Relaxed crystal structures

Mn3Si (Pm-3n), relaxed in PBEsol:
{"group": "Pm-3n", "cell": {"a": 4.4}, "sites": [["Mn", "6c", 0.25, 0, 0.5], ["Si", "2a", 0, 0, 0]]}

Cr3Pt (Pm-3n), relaxed in r2SCAN:
{"group": "Pm-3n", "cell": {"a": 4.815}, "sites": [["Cr", "6c", 0.25, 0, 0.5], ["Pt", "2a", 0, 0, 0]]}

Cr3Sb (Pm-3n), relaxed in r2SCAN:
{"group": "Pm-3n", "cell": {"a": 5.155}, "sites": [["Cr", "6c", 0.25, 0, 0.5], ["Sb", "2a", 0, 0, 0]]}

Ta3Cr (Pm-3n), relaxed in r2SCAN:
{"group": "Pm-3n", "cell": {"a": 5.147}, "sites": [["Ta", "6c", 0.25, 0, 0.5], ["Cr", "2a", 0, 0, 0]]}

Cr3Ga (Pm-3n), relaxed in r2SCAN:
{"group": "Pm-3n", "cell": {"a": 4.859}, "sites": [["Cr", "6c", 0.25, 0, 0.5], ["Ga", "2a", 0, 0, 0]]}

Cr3Ga (Pm-3n), relaxed in PBEsol:
{"group": "Pm-3n", "cell": {"a": 4.535}, "sites": [["Cr", "6c", 0.25, 0, 0.5], ["Ga", "2a", 0, 0, 0]]}

Cr3Zn (Pm-3n), relaxed in r2SCAN:
{"group": "Pm-3n", "cell": {"a": 4.835}, "sites": [["Cr", "6c", 0.25, 0, 0.5], ["Zn", "2a", 0, 0, 0]]}

Nb3Cr (Pm-3n), relaxed in r2SCAN:
{"group": "Pm-3n", "cell": {"a": 5.165}, "sites": [["Nb", "6c", 0.25, 0, 0.5], ["Cr", "2a", 0, 0, 0]]}

Mo3Cr (Pm-3n), relaxed in r2SCAN:
{"group": "Pm-3n", "cell": {"a": 4.92}, "sites": [["Mo", "6c", 0.25, 0, 0.5], ["Cr", "2a", 0, 0, 0]]}

Nb3Mn (Pm-3n), relaxed in PBEsol:
{"group": "Pm-3n", "cell": {"a": 5.037}, "sites": [["Nb", "6c", 0.25, 0, 0.5], ["Mn", "2a", 0, 0, 0]]}

Cr3Pd (Pm-3n), relaxed in r2SCAN:
{"group": "Pm-3n", "cell": {"a": 4.864}, "sites": [["Cr", "6c", 0.25, 0, 0.5], ["Pd", "2a", 0, 0, 0]]}

Nb3Mn (Pm-3n), relaxed in r2SCAN:
{"group": "Pm-3n", "cell": {"a": 5.167}, "sites": [["Nb", "6c", 0.25, 0, 0.5], ["Mn", "2a", 0, 0, 0]]}

Nb3Mn (Immm), relaxed in r2SCAN:
{"group": "Immm", "cell": {"a": 3.17, "b": 4.473, "c": 9.112}, "sites": [["Mn", "2a", 0, 0, 0], ["Nb", "2c", 0.5, 0.5, 0], ["Nb", "4j", 0.5, 0, 0.2374]]}

Nb3Mn (Cmmm), relaxed in r2SCAN:
{"group": "Cmmm", "cell": {"a": 14.088, "b": 14.083, "c": 10.347}, "sites": [["Nb", "2a", 0, 0, 0], ["Mn", "2d", 0, 0, 0.5], ["Mn", "4l", 0, 0.5, 0.2477], ["Mn", "8p", 0.4054, 0.336, 0], ["Nb", "8q", 0.4049, 0.3363, 0.5], ["Mn", "16r", 0.1598, 0.4087, 0.2485], ["Nb", "4g", 0.3953, 0, 0], ["Nb", "4h", 0.394, 0, 0.5], ["Nb", "8n", 0, 0.1068, 0.2469], ["Nb", "8p", 0.2967, 0.1681, 0], ["Nb", "8q", 0.2966, 0.1651, 0.5], ["Nb", "16r", 0.3293, 0.2946, 0.2462], ["Nb", "8o", 0.1834, 0, 0.1223], ["Nb", "8o", 0.1799, 0, 0.3708], ["Nb", "8n", 0, 0.3188, 0.1223], ["Nb", "8n", 0, 0.3239, 0.3724]]}
